Relaxed surfaces of Ag2Al2Se3S (C2)

Miller indices refer to the conventional cell with roughly a = 12.4 Å, b = 6.0 Å, c = 6.0 Å, beta = 118.0°. A slab's termination, or an adsorbate's site, needn't be the most stable one. Unless it was free, the lattice is the bulk crystal's, which may come from another functional.

A (101) slab (8 Ag, 8 Al, 4 S and 12 Se atoms), relaxed in r2SCAN with the first 16 atoms held:
32
Lattice="5.9831 0 0 0 15.8872 0 0 0 20.7407" pbc="T T F"
Ag 2.961 12.403 9.192
Se 1.376 10.287 9.279
Al 2.904 4.535 9.376
S 1.753 6.493 9.374
Al 2.904 8.451 9.372
Se 1.22 14.437 9.374
Se 1.376 2.699 9.47
Ag 2.961 0.583 9.556
Ag 5.953 6.624 11.185
Se 4.367 4.508 11.271
S 4.745 0.714 11.366
Al 5.895 2.672 11.365
Se 4.211 8.657 11.366
Al 5.895 14.643 11.368
Ag 5.953 10.691 11.548
Se 4.367 12.807 11.462
Se 4.107 0.124 7.097
S 4.64 12.312 7.235
Se 3.911 4.466 7.26
Se 4.277 8.502 7.432
Ag 5.216 2.335 7.899
Al 5.339 14.339 7.921
Al 5.406 10.404 8.004
Ag 5.65 6.038 8.17
Ag 2.658 1.169 12.571
Al 2.414 12.69 12.737
Ag 2.224 4.872 12.842
Al 2.348 8.755 12.819
Se 1.286 14.592 13.308
Se 0.919 2.741 13.481
S 1.648 10.782 13.506
Se 1.116 7.083 13.644

A (101) slab with H added as an adsorbate (8 Ag, 8 Al, 1 H, 4 S and 12 Se atoms, net moment 1 μB), relaxed in r2SCAN with the first 16 atoms held:
33
Lattice="5.9831 0 0 0 15.8872 0 0 0 20.7407" pbc="T T F"
Se 4.107 0.124 5.847
Se 3.911 4.466 6.01
S 4.64 12.312 5.985
Se 4.277 8.502 6.182
Ag 5.216 2.335 6.649
Al 5.339 14.339 6.671
Al 5.406 10.404 6.754
Ag 5.65 6.038 6.92
Ag 2.961 12.403 7.942
Se 1.376 10.287 8.029
Al 2.904 4.535 8.126
S 1.753 6.493 8.124
Al 2.904 8.451 8.122
Se 1.22 14.437 8.124
Se 1.376 2.699 8.22
Ag 2.961 0.583 8.306
Se 4.405 4.506 10.041
Se 4.154 8.674 10.141
Se 4.374 12.801 10.149
S 4.782 0.688 10.184
Al 0.016 2.631 10.213
Ag 0.171 6.562 10.18
Al 5.962 14.613 10.219
Ag 0.028 10.733 10.382
Ag 2.597 0.911 11.405
Ag 2.503 5.17 11.625
Al 2.323 8.904 11.639
Al 2.956 12.773 12.139
Se 1.367 14.589 12.122
Se 1.241 2.922 12.196
S 1.649 10.879 12.284
Se 1.184 7.138 12.562
H 3.872 12.892 13.415

A (101) slab with H added as an adsorbate (8 Ag, 8 Al, 1 H, 4 S and 12 Se atoms, net moment 1 μB), relaxed in r2SCAN with the first 16 atoms held:
33
Lattice="5.9831 0 0 0 15.8872 0 0 0 20.7407" pbc="T T F"
Se 4.107 0.124 5.847
Se 3.911 4.466 6.01
S 4.64 12.312 5.985
Se 4.277 8.502 6.182
Ag 5.216 2.335 6.649
Al 5.339 14.339 6.671
Al 5.406 10.404 6.754
Ag 5.65 6.038 6.92
Ag 2.961 12.403 7.942
Se 1.376 10.287 8.029
Al 2.904 4.535 8.126
S 1.753 6.493 8.124
Al 2.904 8.451 8.122
Se 1.22 14.437 8.124
Se 1.376 2.699 8.22
Ag 2.961 0.583 8.306
Se 4.355 4.547 10.112
Se 4.167 8.758 10.11
Se 4.391 12.772 10.123
S 4.802 0.667 10.215
Al 5.968 2.666 10.21
Ag 0.079 6.641 10.211
Al 5.971 14.594 10.232
Ag 0.025 10.713 10.347
H 1.754 10.955 10.992
Ag 2.58 0.685 11.43
Ag 2.208 5.276 11.688
Al 2.681 12.284 11.782
Al 2.603 9.381 11.86
Se 1.357 2.864 12.105
Se 1.386 14.28 12.137
Se 1.251 7.575 12.409
S 3.39 10.866 13.298

A (101) slab with H added as an adsorbate (8 Ag, 8 Al, 1 H, 4 S and 12 Se atoms, net moment 1 μB), relaxed in r2SCAN with the first 16 atoms held:
33
Lattice="5.9831 0 0 0 15.8872 0 0 0 20.7407" pbc="T T F"
Se 4.107 0.124 5.847
Se 3.911 4.466 6.01
S 4.64 12.312 5.985
Se 4.277 8.502 6.182
Ag 5.216 2.335 6.649
Al 5.339 14.339 6.671
Al 5.406 10.404 6.754
Ag 5.65 6.038 6.92
Ag 2.961 12.403 7.942
Se 1.376 10.287 8.029
Al 2.904 4.535 8.126
S 1.753 6.493 8.124
Al 2.904 8.451 8.122
Se 1.22 14.437 8.124
Se 1.376 2.699 8.22
Ag 2.961 0.583 8.306
Se 4.438 4.543 10.063
S 4.764 0.682 10.157
Al 0.021 2.663 10.233
Se 4.065 8.584 10.185
Se 4.461 12.667 10.179
Al 5.924 14.657 10.184
Ag 0.273 6.598 10.317
H 0.939 8.502 10.322
Ag 0.013 10.479 10.44
Ag 2.62 0.937 11.369
Al 2.086 8.615 11.539
Al 2.5 12.521 11.475
Ag 2.464 4.934 11.69
Se 1.382 14.475 12.061
Se 1.115 2.761 12.283
S 1.707 10.719 12.411
Se 1.302 6.882 12.864

A (101) slab with H added as an adsorbate (8 Ag, 8 Al, 1 H, 4 S and 12 Se atoms, net moment 0.3 μB), relaxed in r2SCAN with the first 16 atoms held:
33
Lattice="5.9831 0 0 0 15.8872 0 0 0 20.7407" pbc="T T F"
Se 4.107 0.124 5.847
Se 3.911 4.466 6.01
S 4.64 12.312 5.985
Se 4.277 8.502 6.182
Ag 5.216 2.335 6.649
Al 5.339 14.339 6.671
Al 5.406 10.404 6.754
Ag 5.65 6.038 6.92
Ag 2.961 12.403 7.942
Se 1.376 10.287 8.029
Al 2.904 4.535 8.126
S 1.753 6.493 8.124
Al 2.904 8.451 8.122
Se 1.22 14.437 8.124
Se 1.376 2.699 8.22
Ag 2.961 0.583 8.306
Se 4.443 4.537 10.047
Al 5.912 2.621 10.111
S 4.777 0.642 10.169
Se 4.124 8.678 10.172
Se 4.427 12.629 10.198
Al 5.924 14.553 10.21
Ag 0.318 6.733 10.269
Ag 0.212 10.606 10.481
Al 2.221 12.481 11.217
Ag 2.616 0.6 11.336
Al 2.167 8.782 11.566
Ag 2.713 5.403 11.676
Se 1.352 2.795 12.066
Se 1.276 14.45 12.177
S 1.786 10.747 12.564
Se 1.193 7.058 12.756
H 0.346 2.27 13.004

A (101) slab (8 Ag, 8 Al, 4 S and 12 Se atoms), relaxed in r2SCAN with the first 16 atoms held:
32
Lattice="5.9831 0 0 0 15.8872 0 0 0 20.7407" pbc="T T F"
Se 4.107 0.124 5.847
Se 3.911 4.466 6.01
S 4.64 12.312 5.985
Se 4.277 8.502 6.182
Ag 5.216 2.335 6.649
Al 5.339 14.339 6.671
Al 5.406 10.404 6.754
Ag 5.65 6.038 6.92
Ag 2.961 12.403 7.942
Se 1.376 10.287 8.029
Al 2.904 4.535 8.126
S 1.753 6.493 8.124
Al 2.904 8.451 8.122
Se 1.22 14.437 8.124
Se 1.376 2.699 8.22
Ag 2.961 0.583 8.306
S 4.756 0.697 10.116
Se 4.355 4.517 10.089
Se 4.184 8.615 10.136
Al 5.978 2.691 10.234
Ag 0.241 6.44 10.205
Se 4.483 12.706 10.163
Al 5.938 14.704 10.176
Ag 0.071 10.543 10.404
Ag 2.691 1.13 11.359
Al 2.517 12.64 11.429
Al 2.368 8.749 11.621
Ag 2.284 4.866 11.729
Se 1.394 14.551 12.055
Se 0.984 2.707 12.338
S 1.719 10.786 12.321
Se 1.204 7.091 12.591

A (101) slab (8 Ag, 8 Al, 4 S and 12 Se atoms), relaxed in HSE06+D4 with the first 16 atoms held:
32
Lattice="5.9831 0 0 0 15.8872 0 0 0 20.7407" pbc="T T F"
Se 4.107 0.124 5.847
Se 3.911 4.466 6.01
S 4.64 12.312 5.985
Se 4.277 8.502 6.182
Ag 5.216 2.335 6.649
Al 5.339 14.339 6.671
Al 5.406 10.404 6.754
Ag 5.65 6.038 6.92
Ag 2.961 12.403 7.942
Se 1.376 10.287 8.029
Al 2.904 4.535 8.126
S 1.753 6.493 8.124
Al 2.904 8.451 8.122
Se 1.22 14.437 8.124
Se 1.376 2.699 8.22
Ag 2.961 0.583 8.306
S 4.754 0.743 10.099
Se 4.357 4.535 10.061
Ag 0.169 6.511 10.129
Se 4.179 8.632 10.111
Se 4.483 12.778 10.112
Al 5.935 14.763 10.145
Al 5.981 2.722 10.205
Ag 5.972 10.596 10.322
Al 2.504 12.707 11.333
Ag 2.699 1.163 11.369
Al 2.34 8.796 11.552
Ag 2.308 4.927 11.674
Se 1.38 14.591 12.015
S 1.703 10.849 12.192
Se 0.989 2.773 12.294
Se 1.158 7.143 12.5

A (101) slab with H added as an adsorbate (8 Ag, 8 Al, 1 H, 4 S and 12 Se atoms, net moment 1 μB), relaxed in HSE06+D4 with the first 16 atoms held:
33
Lattice="5.9831 0 0 0 15.8872 0 0 0 20.7407" pbc="T T F"
Se 4.107 0.124 5.847
Se 3.911 4.466 6.01
S 4.64 12.312 5.985
Se 4.277 8.502 6.182
Ag 5.216 2.335 6.649
Al 5.339 14.339 6.671
Al 5.406 10.404 6.754
Ag 5.65 6.038 6.92
Ag 2.961 12.403 7.942
Se 1.376 10.287 8.029
Al 2.904 4.535 8.126
S 1.753 6.493 8.124
Al 2.904 8.451 8.122
Se 1.22 14.437 8.124
Se 1.376 2.699 8.22
Ag 2.961 0.583 8.306
Se 4.407 4.498 10.03
Ag 0.104 6.616 10.104
Se 4.161 8.709 10.117
Se 4.356 12.863 10.114
S 4.794 0.713 10.184
Al 0.014 2.64 10.162
Al 5.964 14.642 10.188
Ag 5.968 10.802 10.295
Ag 2.617 0.884 11.416
Ag 2.561 5.276 11.571
Al 2.318 8.939 11.573
Se 1.314 2.975 12.115
Al 2.939 12.801 12.084
Se 1.341 14.605 12.103
S 1.625 10.912 12.189
Se 1.159 7.174 12.478
H 3.836 12.899 13.373
